Relaxed structures: Zn0.4375Cd0.5625Se/Zn0.75Cd0.125Mg0.125Se on InP(001)

Each layer is strained to the substrate's lattice, and an alloy is one quasirandom cell.

Bulk Zn0.75Cd0.125Mg0.125Se, strained in its (001) plane (2 Cd, 2 Mg, 16 Se and 12 Zn atoms), relaxed in r2SCAN+rVV10:
32
Lattice="8.3226 0 0 0 8.3226 0 0 0 11.1057" pbc="T T T"
Zn 0.03 0.035 0.714
Cd 4.136 0.03 0.708
Zn 0.032 4.131 0.716
Mg 4.147 4.108 0.705
Se 6.35 0.064 2.136
Se 6.306 4.113 2.09
Se 1.976 0.005 2.212
Se 2.027 4.156 2.161
Zn 2.051 2.096 3.51
Zn 6.272 2.102 3.505
Zn 2.047 6.228 3.537
Mg 6.263 6.24 3.532
Se 4.149 2.082 4.827
Se 0.012 2.086 4.874
Se 4.093 6.242 4.917
Se 0.056 6.239 4.96
Zn 0.033 0.03 6.236
Zn 4.121 0.031 6.228
Zn 0.03 4.132 6.234
Zn 4.121 4.131 6.229
Se 6.246 0.106 7.513
Se 6.248 4.056 7.506
Se 2.068 0.007 7.632
Se 2.063 4.151 7.622
Zn 2.048 2.083 8.979
Zn 6.281 2.085 8.965
Zn 2.045 6.235 8.979
Cd 6.285 6.24 8.973
Se 4.165 2.12 10.235
Se 0.008 2.082 10.395
Se 4.054 6.181 10.356
Se 0.109 6.246 10.507

A superlattice of the two layers (17 Cd, 4 Mg, 48 Se and 27 Zn atoms), relaxed in r2SCAN:
96
Lattice="8.3226 0 0 0 8.3226 0 0 0 34.4586" pbc="T T T"
Zn 0.032 0.029 0.724
Cd 4.121 0.031 0.695
Zn 0.03 4.133 0.769
Cd 4.115 4.127 0.755
Se 6.34 0.001 2.1
Se 1.975 0.108 2.215
Se 6.346 4.166 2.162
Se 1.958 4.047 2.28
Zn 2.009 2.049 3.708
Cd 6.29 2.059 3.734
Cd 2.027 6.262 3.715
Cd 6.306 6.27 3.732
Se 4.029 2.074 5.095
Se 4.162 6.241 5.243
Se 0.117 1.959 5.26
Se 0.009 6.361 5.4
Zn 0.037 0.041 6.797
Cd 4.11 0.047 6.785
Cd 0.037 4.117 6.759
Cd 4.1 4.108 6.774
Se 6.351 0.121 8.191
Se 1.958 0.001 8.324
Se 6.243 4.046 8.295
Se 2.055 4.162 8.429
Zn 2.027 2.054 9.701
Zn 6.312 2.054 9.691
Zn 2.017 6.27 9.708
Cd 6.309 6.274 9.7
Se 4.168 2.042 10.921
Se 0.006 2.069 11.134
Se 4.047 6.264 11.053
Se 0.121 6.248 11.261
Zn 0.034 4.119 12.537
Cd 4.108 4.106 12.547
Zn 0.035 0.036 12.557
Cd 4.113 0.042 12.614
Se 6.356 4.156 13.926
Se 6.368 0.003 13.968
Se 1.94 0.115 14.105
Se 1.947 4.031 14.066
Cd 1.998 6.222 15.537
Cd 6.345 6.227 15.543
Zn 1.988 2.083 15.559
Cd 6.33 2.094 15.56
Se 4.048 2.134 16.887
Se 4.172 6.178 17.009
Se 0.114 2.091 17.158
Se 0.009 6.235 17.271
Zn 0.034 0.033 18.535
Cd 4.139 0.035 18.471
Mg 4.139 4.115 18.475
Zn 0.032 4.131 18.572
Se 6.336 0.079 19.932
Se 6.28 4.088 19.891
Se 2.05 4.166 19.967
Se 1.998 8.316 20.007
Zn 2.061 2.09 21.305
Zn 6.269 2.094 21.324
Zn 2.057 6.23 21.339
Mg 6.261 6.237 21.297
Se 4.147 2.083 22.63
Se 0.02 2.088 22.668
Se 0.047 6.241 22.738
Se 4.109 6.244 22.703
Zn 0.034 0.028 24.025
Zn 4.127 0.029 24.018
Zn 0.033 4.139 24.024
Zn 4.127 4.137 24.016
Se 6.245 0.11 25.295
Se 6.247 4.065 25.287
Se 2.076 0.009 25.407
Se 2.071 4.16 25.397
Zn 2.061 2.089 26.743
Zn 6.271 2.093 26.733
Zn 2.057 6.241 26.746
Cd 6.272 6.247 26.752
Se 4.166 2.132 28.025
Se 0.009 2.082 28.131
Se 4.051 6.189 28.148
Se 0.112 6.248 28.248
Zn 0.031 0.038 29.543
Zn 0.029 4.13 29.537
Cd 4.139 0.039 29.609
Mg 4.142 4.12 29.602
Se 6.335 4.117 30.933
Se 6.384 0.053 30.995
Se 1.991 4.147 31.004
Se 1.943 0.014 31.067
Zn 6.335 2.105 32.34
Zn 1.996 2.103 32.369
Zn 1.993 6.22 32.361
Mg 6.332 6.228 32.385
Se 4.171 2.098 33.539
Se 4.093 6.224 33.615
Se 0 2.099 33.818
Se 0.082 6.227 33.9
